Relaxed structures: C2/m TaTe2(20-1) on Fm-3m Cu(111)

3 cells of TaTe2(20-1) on 19 of Cu(111), with [1-32] along [2-53]; the film is strained by −0.1% and −1.5% in the plane and +0.9% along its normal. The learned potential PET-MAD placed the film on the substrate, for up to three pairs of terminations. DFT then relaxed up to 6 Å on each side of the interface, with the rest of the substrate held and the rest of the film rigid, and the same atoms of each slab alone.

The interface (114 Cu, 18 Ta and 36 Te atoms), relaxed in r2SCAN+rVV10:
168
Lattice="-1.262 -10.929 0 8.8338 -6.5574 0 0 0 38.4" pbc="T T F"
Cu 5.048 -14.577 7.565
Cu 7.572 -14.577 7.565
Cu 1.262 -12.391 7.565
Cu 3.787 -12.391 7.565
Cu 6.31 -12.391 7.565
Cu 0.001 -10.205 7.565
Cu 2.525 -10.205 7.565
Cu 5.048 -10.205 7.565
Cu 7.572 -10.205 7.565
Cu 1.263 -8.019 7.565
Cu 3.787 -8.019 7.565
Cu 6.31 -8.019 7.565
Cu 0.001 -5.834 7.565
Cu 2.525 -5.834 7.565
Cu 5.048 -5.834 7.565
Cu 7.572 -5.834 7.565
Cu 1.263 -3.648 7.565
Cu 3.787 -3.648 7.565
Cu 0.001 -1.462 7.565
Cu 7.572 -16.034 9.592
Cu 3.786 -13.849 9.592
Cu 6.31 -13.849 9.592
Cu 0 -11.663 9.592
Cu 2.524 -11.663 9.592
Cu 5.048 -11.663 9.592
Cu 7.572 -11.663 9.592
Cu 1.262 -9.477 9.592
Cu 3.786 -9.477 9.592
Cu 6.31 -9.477 9.592
Cu 0 -7.291 9.592
Cu 2.524 -7.291 9.592
Cu 5.048 -7.291 9.592
Cu 7.572 -7.291 9.592
Cu 1.262 -5.106 9.592
Cu 3.786 -5.106 9.592
Cu 6.31 -5.106 9.592
Cu 0 -2.92 9.592
Cu 2.524 -2.92 9.592
Cu 6.315 -15.298 11.625
Cu 2.529 -13.113 11.625
Cu 5.053 -13.113 11.625
Cu 7.577 -13.113 11.625
Cu -1.257 -10.927 11.625
Cu 1.267 -10.927 11.625
Cu 3.791 -10.927 11.625
Cu 6.315 -10.927 11.625
Cu 0.005 -8.741 11.625
Cu 2.529 -8.741 11.625
Cu 5.053 -8.741 11.625
Cu 7.577 -8.741 11.625
Cu 1.267 -6.555 11.625
Cu 3.791 -6.555 11.625
Cu 6.315 -6.555 11.625
Cu 0.005 -4.369 11.625
Cu 2.529 -4.369 11.625
Cu 5.053 -4.369 11.625
Cu 1.267 -2.184 11.625
Cu 1.285 -12.39 13.649
Cu 5.078 -14.578 13.66
Cu 7.599 -14.568 13.684
Cu 3.814 -12.384 13.676
Cu 6.331 -12.384 13.673
Cu 0.024 -10.201 13.663
Cu 2.548 -10.194 13.66
Cu 5.063 -10.192 13.683
Cu 7.576 -10.201 13.694
Cu 1.277 -8.001 13.677
Cu 3.798 -8.006 13.694
Cu 6.32 -8.025 13.68
Cu 0.014 -5.822 13.692
Cu 2.534 -5.83 13.681
Cu 5.071 -5.833 13.678
Cu 7.597 -5.832 13.659
Cu 1.275 -3.65 13.68
Cu 3.813 -3.647 13.651
Cu 0.02 -1.465 13.658
Cu 7.595 -16.031 15.711
Cu 3.815 -13.852 15.688
Cu 6.325 -13.834 15.711
Cu 0.015 -11.666 15.682
Cu 2.538 -11.65 15.688
Cu 5.078 -11.64 15.725
Cu 3.79 -9.464 15.736
Cu 1.281 -9.45 15.684
Cu 5.056 -7.29 15.745
Cu 7.581 -7.298 15.674
Cu 3.79 -5.102 15.691
Cu 6.346 -5.105 15.707
Cu -0.006 -2.921 15.719
Cu 2.555 -2.919 15.672
Cu 7.571 -11.658 15.752
Cu 6.293 -9.473 15.786
Cu 0.016 -7.267 15.76
Cu 2.517 -7.272 15.763
Cu 1.26 -5.103 15.76
Cu 6.336 -15.275 17.741
Cu 2.549 -13.11 17.692
Cu 5.063 -13.091 17.715
Cu 1.262 -10.906 17.671
Cu 3.802 -10.919 17.726
Cu 0.025 -8.727 17.731
Cu 7.558 -8.729 17.749
Cu 6.328 -6.551 17.723
Cu 3.785 -6.539 17.749
Cu 2.522 -4.354 17.724
Cu 5.058 -4.38 17.69
Cu 1.277 -2.186 17.673
Cu 0 -0.006 17.697
Cu 7.578 -13.115 17.791
Cu 2.535 -8.733 17.778
Cu -0.009 -4.367 17.782
Cu 6.358 -10.92 17.884
Cu 5.012 -8.729 17.863
Cu 1.271 -6.541 17.907
Te 3.857 -12.33 20.059
Te 0.978 -10.172 20.113
Te 7.756 -7.213 20.101
Te 1.84 -2.812 20.109
Te 4.747 -4.989 20.168
Te 6.765 -14.618 20.268
Te 4.363 -8.649 20.515
Te 7.275 -10.862 20.555
Te 1.388 -6.471 20.593
Ta 5.877 -6.649 22.027
Ta 4.528 -14.101 22.083
Ta 1.83 -12.088 22.086
Ta 4.857 -10.946 22.134
Ta -0.956 -10.067 22.085
Ta 2.853 -4.399 22.064
Ta -0.011 -2.276 22.051
Ta 7.846 -13.165 22.181
Ta 2.037 -8.818 22.15
Te 6.422 -8.962 23.529
Te 3.499 -6.759 23.524
Te 0.51 -4.593 23.579
Te 5.679 -16.077 23.897
Te 5.934 -12.592 24.061
Te 3.028 -10.441 24.106
Te 0.116 -8.278 24.051
Te 3.907 -3.024 24.098
Te 1.034 -0.891 24.081
Te 7.425 -10.66 26.955
Te 4.48 -8.474 26.955
Te 7.752 -7.143 27.011
Te 1.536 -6.288 26.955
Te 4.807 -4.957 27.011
Te 1.862 -2.772 27.011
Te 6.984 -14.324 27.489
Te 4.039 -12.138 27.489
Te 1.094 -9.953 27.489
Ta 5.563 -10.091 28.88
Ta 2.619 -7.905 28.88
Ta 5.71 -6.812 28.942
Ta -0.326 -5.719 28.88
Ta 2.765 -4.626 28.942
Ta -0.179 -2.44 28.942
Ta 7.547 -16.643 29.004
Ta 4.602 -14.457 29.004
Ta 1.658 -12.271 29.004
Te 6.128 -12.402 30.433
Te 3.184 -10.216 30.433
Te 0.239 -8.03 30.433
Te 5.688 -16.073 30.929
Te 2.743 -13.887 30.929
Te -0.201 -11.701 30.929
Te 6.609 -8.676 30.883
Te 3.665 -6.491 30.883
Te 0.72 -4.305 30.883

The strained slab of C2/m TaTe2(20-1) alone (18 Ta and 36 Te atoms), relaxed in r2SCAN+rVV10:
54
Lattice="-1.262 -10.929 0 8.8338 -6.5574 0 0 0 24" pbc="T T F"
Te 3.793 -12.411 6.557
Te 0.943 -10.298 6.564
Te 7.739 -7.298 6.581
Te 4.689 -5.062 6.586
Te 1.791 -2.907 6.566
Te 6.712 -14.72 6.78
Te 7.243 -10.968 7.089
Te 4.308 -8.768 7.054
Te 1.339 -6.591 7.091
Ta 5.82 -6.734 8.473
Ta -0.041 -2.392 8.544
Ta 4.463 -14.178 8.576
Ta 1.768 -12.191 8.583
Ta 4.851 -11.054 8.632
Ta -0.944 -10.165 8.576
Ta 1.962 -8.9 8.627
Ta 2.824 -4.516 8.552
Ta 7.823 -13.236 8.669
Te 6.37 -9.01 10.035
Te 3.449 -6.828 10.04
Te 0.477 -4.651 10.097
Te 6.911 -5.244 10.35
Te 5.897 -12.701 10.562
Te 2.993 -10.526 10.577
Te 0.08 -8.361 10.553
Te 3.862 -3.117 10.58
Te 0.995 -0.982 10.569
Te 7.343 -10.778 13.428
Te 4.398 -8.593 13.428
Te 1.454 -6.407 13.428
Te 7.67 -7.262 13.483
Te 4.725 -5.076 13.483
Te 1.78 -2.89 13.483
Te 6.902 -14.443 13.961
Te 3.957 -12.257 13.961
Te 1.012 -10.071 13.961
Ta 5.481 -10.209 15.352
Ta 2.537 -8.023 15.352
Ta 5.628 -6.93 15.414
Ta -0.408 -5.837 15.352
Ta 2.683 -4.744 15.414
Ta -0.261 -2.558 15.414
Ta 7.465 -16.762 15.476
Ta 4.52 -14.576 15.476
Ta 1.576 -12.39 15.476
Te 6.046 -12.52 16.905
Te 3.102 -10.334 16.905
Te 0.157 -8.148 16.905
Te 6.527 -8.795 17.356
Te 3.583 -6.609 17.356
Te 6.868 -5.262 17.402
Te 0.638 -4.423 17.356
Te 3.923 -3.076 17.402
Te 0.979 -0.891 17.402
